Relaxed structures: I41/amd HfSiO4(100) on P-3m1 Pd3P2S8(0001)

2 cells of HfSiO4(100) on 2 of Pd3P2S8(0001), with [010] along [11-20]; the film is strained by +4.7% and −0.3% in the plane and −0.5% along its normal. The learned potential PET-MAD placed the film on the substrate, for up to three pairs of terminations. DFT then relaxed up to 6 Å on each side of the interface, with the rest of the substrate held and the rest of the film rigid, and the same atoms of each slab alone.

The interface (24 Hf, 96 O, 12 P, 18 Pd, 48 S and 24 Si atoms), relaxed in r2SCAN+rVV10:
222
Lattice="6.8632 0 0 0 11.8874 0 0 0 57.6" pbc="T T F"
S 3.428 1.979 7.18
S 6.86 7.923 7.18
P 3.432 1.985 9.078
P 0 7.929 9.078
S 1.843 1.07 10.146
S 5.018 1.069 10.148
S 3.434 3.817 10.146
S 1.586 7.013 10.148
S 5.274 7.013 10.146
S 0.002 9.76 10.146
Pd 3.429 0 11.501
Pd 1.711 2.977 11.499
Pd 5.149 2.975 11.504
Pd 6.86 5.944 11.501
Pd 1.717 8.919 11.504
Pd 5.143 8.921 11.499
S 0.001 2.13 12.853
S 1.585 4.881 12.852
S 5.276 4.881 12.857
S 3.433 8.074 12.853
S 1.844 10.824 12.857
S 5.016 10.825 12.852
P 0 3.962 13.915
P 3.432 9.906 13.915
S 3.432 1.981 14.439
S 0 7.925 14.439
S 0 3.962 15.821
S 3.432 9.906 15.821
P 3.432 1.981 16.345
P 0 7.925 16.345
S 1.845 1.065 17.399
S 5.018 1.065 17.399
S 3.432 3.813 17.399
S 1.586 7.009 17.399
S 5.277 7.009 17.399
S 0 9.756 17.399
Pd 3.432 0 18.761
Pd 1.716 2.972 18.761
Pd 5.147 2.972 18.761
Pd 0 5.944 18.761
Pd 1.716 8.915 18.761
Pd 5.147 8.915 18.761
S 0 2.131 20.122
S 1.586 4.878 20.122
S 5.277 4.878 20.122
S 3.432 8.075 20.122
S 1.845 10.822 20.122
S 5.018 10.822 20.122
P 0 3.962 21.176
P 3.432 9.906 21.176
S 3.432 1.981 21.7
S 0 7.925 21.7
S 0 3.962 23.082
S 3.432 9.906 23.082
P 3.432 1.981 23.606
P 0 7.925 23.606
S 1.596 7.007 24.636
S 5.27 7.015 24.646
S 6.857 9.768 24.644
S 5.017 1.05 24.665
S 1.847 1.06 24.68
S 3.422 3.81 24.667
Pd 1.708 2.972 26.039
Pd 5.146 2.967 26.009
Pd 0.001 5.946 25.989
Pd 1.715 8.919 25.984
Pd 5.144 8.921 26.006
Pd 3.433 11.877 26.036
S 5.25 4.897 27.31
S 3.423 8.05 27.313
S 6.853 2.149 27.415
S 1.573 4.886 27.383
S 1.834 10.81 27.371
S 5.006 10.802 27.424
P 6.806 4.02 28.421
P 3.397 9.842 28.419
S 6.587 4.278 30.292
S 3.231 9.559 30.291
O 3.959 0.518 31.802
O 0.526 1.464 31.801
O 3.937 6.436 31.832
O 0.503 7.431 31.832
O 2.733 2.856 32.848
O 6.163 11.013 32.849
Si 0.516 0.25 32.865
Si 3.949 1.73 32.866
O 5.163 2.855 32.874
O 1.72 5.085 32.889
O 6.144 5.105 32.95
Si 0.508 6.211 32.901
Si 3.939 7.656 32.902
O 2.712 8.762 32.948
O 5.151 8.781 32.894
O 1.73 11.011 32.869
Hf 0.517 3.149 33.005
Hf 3.939 4.77 33.045
Hf 0.507 9.097 33.045
Hf 3.945 10.72 33.005
O 3.936 0.713 34.191
O 0.513 1.267 34.191
O 3.94 6.64 34.22
O 0.516 7.226 34.219
O 0.514 3.597 35.045
O 3.946 10.269 35.045
O 3.929 4.312 35.056
O 0.496 9.555 35.056
Hf 3.938 0.253 36.246
Hf 0.506 1.726 36.245
O 5.185 2.142 36.244
Si 0.504 4.723 36.245
O 6.122 5.776 36.246
O 5.185 8.087 36.247
Si 3.942 9.143 36.245
O 1.756 11.713 36.249
O 6.122 11.728 36.247
O 2.688 2.149 36.252
Si 3.94 3.192 36.255
O 1.756 5.768 36.252
Hf 3.938 6.195 36.257
Hf 0.505 7.671 36.257
O 2.687 8.101 36.25
Si 0.501 10.674 36.255
O 0.481 3.635 37.46
O 3.964 4.288 37.459
O 0.481 9.578 37.46
O 3.964 10.231 37.459
O 3.915 0.661 38.309
O 0.526 1.317 38.31
O 3.915 6.605 38.309
O 0.526 7.261 38.31
Si 0.501 0.218 39.516
Si 3.944 1.76 39.516
O 2.707 2.817 39.516
O 5.201 2.802 39.517
Hf 0.509 3.209 39.516
Hf 3.936 4.71 39.516
O 1.738 5.106 39.515
O 6.107 5.119 39.518
Si 0.501 6.162 39.516
Si 3.944 7.704 39.516
O 5.201 8.746 39.517
O 2.707 8.761 39.516
Hf 0.509 9.153 39.516
Hf 3.936 10.654 39.516
O 1.738 11.05 39.515
O 6.107 11.062 39.518
O 3.912 0.663 40.723
O 0.533 1.316 40.723
O 3.912 6.606 40.723
O 0.533 7.259 40.723
O 0.484 3.633 41.573
O 3.958 4.289 41.573
O 0.484 9.577 41.573
O 3.958 10.233 41.573
Hf 3.94 0.238 42.78
Hf 0.504 1.739 42.78
O 2.676 2.147 42.781
O 5.17 2.134 42.778
Si 3.933 3.19 42.779
Si 0.513 4.732 42.779
O 1.77 5.774 42.781
O 6.139 5.789 42.779
Hf 3.94 6.181 42.78
Hf 0.504 7.682 42.78
O 2.676 8.09 42.781
O 5.17 8.078 42.778
Si 3.933 9.134 42.779
Si 0.513 10.676 42.779
O 1.77 11.718 42.781
O 6.139 11.733 42.779
O 0.481 3.635 43.986
O 3.964 4.288 43.986
O 0.481 9.578 43.986
O 3.964 10.231 43.986
O 3.915 0.661 44.836
O 0.526 1.317 44.836
O 3.915 6.605 44.836
O 0.526 7.261 44.836
Si 0.509 0.224 46.043
Si 3.934 1.753 46.044
O 2.691 2.807 46.043
O 5.186 2.797 46.041
Hf 3.938 4.69 46.05
O 1.752 5.114 46.042
O 6.12 5.124 46.042
Si 0.509 6.168 46.043
Si 3.934 7.697 46.044
O 5.186 8.741 46.041
O 2.691 8.751 46.043
Hf 3.938 10.634 46.05
O 1.752 11.058 46.042
O 6.12 11.068 46.042
Hf 0.505 3.231 46.05
Hf 0.505 9.174 46.05
O 3.936 0.634 47.246
O 0.505 1.343 47.245
O 3.936 6.578 47.246
O 0.505 7.287 47.245
O 0.504 3.683 48.094
O 3.937 4.238 48.093
O 0.504 9.627 48.094
O 3.937 10.181 48.093
Hf 3.938 0.174 49.266
Hf 0.505 1.8 49.266
Hf 3.938 6.118 49.266
Hf 0.505 7.743 49.266
O 2.721 2.105 49.437
O 5.153 2.105 49.437
Si 3.938 3.229 49.432
Si 0.506 4.69 49.433
O 1.724 5.815 49.437
O 6.155 5.816 49.441
O 2.721 8.049 49.437
O 5.153 8.048 49.437
Si 3.938 9.173 49.432
Si 0.506 10.634 49.433
O 1.724 11.758 49.437
O 6.155 11.76 49.441
O 0.507 3.46 50.48
O 3.938 4.459 50.481
O 0.507 9.404 50.48
O 3.938 10.403 50.481

The strained slab of I41/amd HfSiO4(100) alone (24 Hf, 96 O and 24 Si atoms), relaxed in r2SCAN+rVV10:
144
Lattice="6.8632 0 0 0 11.8874 0 0 0 32" pbc="T T F"
O 3.929 0.481 6.674
O 0.496 1.493 6.674
O 3.929 6.425 6.674
O 0.496 7.436 6.674
Si 0.497 0.259 7.719
Si 3.928 1.716 7.719
O 2.715 2.844 7.713
O 5.142 2.843 7.716
O 1.71 5.074 7.714
O 6.147 5.075 7.716
Si 0.497 6.202 7.719
Si 3.928 7.659 7.719
O 2.715 8.788 7.713
O 5.142 8.787 7.716
O 1.71 11.018 7.714
O 6.147 11.018 7.716
Hf 0.497 3.153 7.88
Hf 3.928 4.765 7.88
Hf 0.497 9.097 7.88
Hf 3.928 10.709 7.88
O 3.925 0.711 9.056
O 0.5 1.264 9.056
O 3.925 6.654 9.056
O 0.5 7.207 9.056
O 0.496 3.602 9.904
O 3.929 4.316 9.903
O 0.496 9.545 9.904
O 3.929 10.26 9.903
Hf 3.928 0.253 11.101
Hf 0.496 1.721 11.101
O 5.176 2.141 11.1
O 2.678 2.152 11.105
Si 3.932 3.194 11.104
Si 0.493 4.724 11.104
O 1.747 5.766 11.105
O 6.112 5.777 11.1
Hf 3.928 6.197 11.101
Hf 0.496 7.665 11.101
O 2.678 8.095 11.105
O 5.176 8.084 11.1
Si 3.932 9.137 11.104
Si 0.493 10.668 11.104
O 1.747 11.71 11.105
O 6.112 11.721 11.1
O 0.471 3.633 12.312
O 3.955 4.286 12.312
O 0.471 9.576 12.312
O 3.955 10.229 12.312
O 3.906 0.659 13.162
O 0.517 1.315 13.162
O 3.906 6.603 13.162
O 0.517 7.259 13.162
Si 0.491 0.216 14.368
Si 3.934 1.758 14.368
O 2.697 2.815 14.368
O 5.192 2.8 14.369
Hf 0.499 3.208 14.368
Hf 3.926 4.708 14.368
O 1.728 5.104 14.367
O 6.098 5.117 14.37
Si 0.491 6.16 14.368
Si 3.934 7.702 14.368
O 5.192 8.744 14.369
O 2.697 8.759 14.368
Hf 0.499 9.151 14.368
Hf 3.926 10.652 14.368
O 1.728 11.048 14.367
O 6.098 11.06 14.37
O 3.902 0.661 15.575
O 0.523 1.314 15.575
O 3.902 6.605 15.575
O 0.523 7.257 15.575
O 0.474 3.631 16.425
O 3.948 4.287 16.425
O 0.474 9.575 16.425
O 3.948 10.231 16.425
Hf 3.931 0.236 17.632
Hf 0.494 1.737 17.632
O 2.666 2.145 17.633
O 5.16 2.132 17.63
Si 3.923 3.188 17.631
Si 0.503 4.73 17.631
O 1.76 5.772 17.633
O 6.129 5.787 17.631
Hf 3.931 6.179 17.632
Hf 0.494 7.68 17.632
O 2.666 8.088 17.633
O 5.16 8.076 17.63
Si 3.923 9.132 17.631
Si 0.503 10.674 17.631
O 1.76 11.716 17.633
O 6.129 11.731 17.631
O 0.471 3.633 18.838
O 3.955 4.286 18.838
O 0.471 9.576 18.838
O 3.955 10.229 18.838
O 3.906 0.659 19.688
O 0.517 1.315 19.689
O 3.906 6.603 19.688
O 0.517 7.259 19.689
Si 0.499 0.222 20.895
Si 3.925 1.751 20.896
O 2.681 2.805 20.895
O 5.176 2.795 20.893
Hf 0.495 3.229 20.903
Hf 3.928 4.688 20.902
O 1.742 5.112 20.895
O 6.11 5.122 20.895
Si 0.499 6.166 20.895
Si 3.925 7.695 20.896
O 2.681 8.749 20.895
O 5.176 8.739 20.893
Hf 0.495 9.172 20.903
Hf 3.928 10.632 20.902
O 1.742 11.056 20.895
O 6.11 11.066 20.895
O 3.926 0.633 22.098
O 0.495 1.341 22.097
O 3.926 6.576 22.098
O 0.495 7.285 22.097
O 0.495 3.681 22.946
O 3.927 4.236 22.945
O 0.495 9.625 22.946
O 3.927 10.18 22.945
Hf 3.928 0.172 24.119
Hf 0.496 1.798 24.119
Hf 3.928 6.116 24.119
Hf 0.496 7.742 24.119
O 2.711 2.103 24.289
O 5.144 2.103 24.289
Si 3.928 3.228 24.284
Si 0.497 4.688 24.285
O 1.714 5.813 24.29
O 6.145 5.814 24.293
O 2.711 8.047 24.289
O 5.144 8.046 24.289
Si 3.928 9.171 24.284
Si 0.497 10.632 24.285
O 1.714 11.757 24.29
O 6.145 11.758 24.293
O 0.497 3.459 25.333
O 3.928 4.457 25.333
O 0.497 9.402 25.333
O 3.928 10.401 25.333
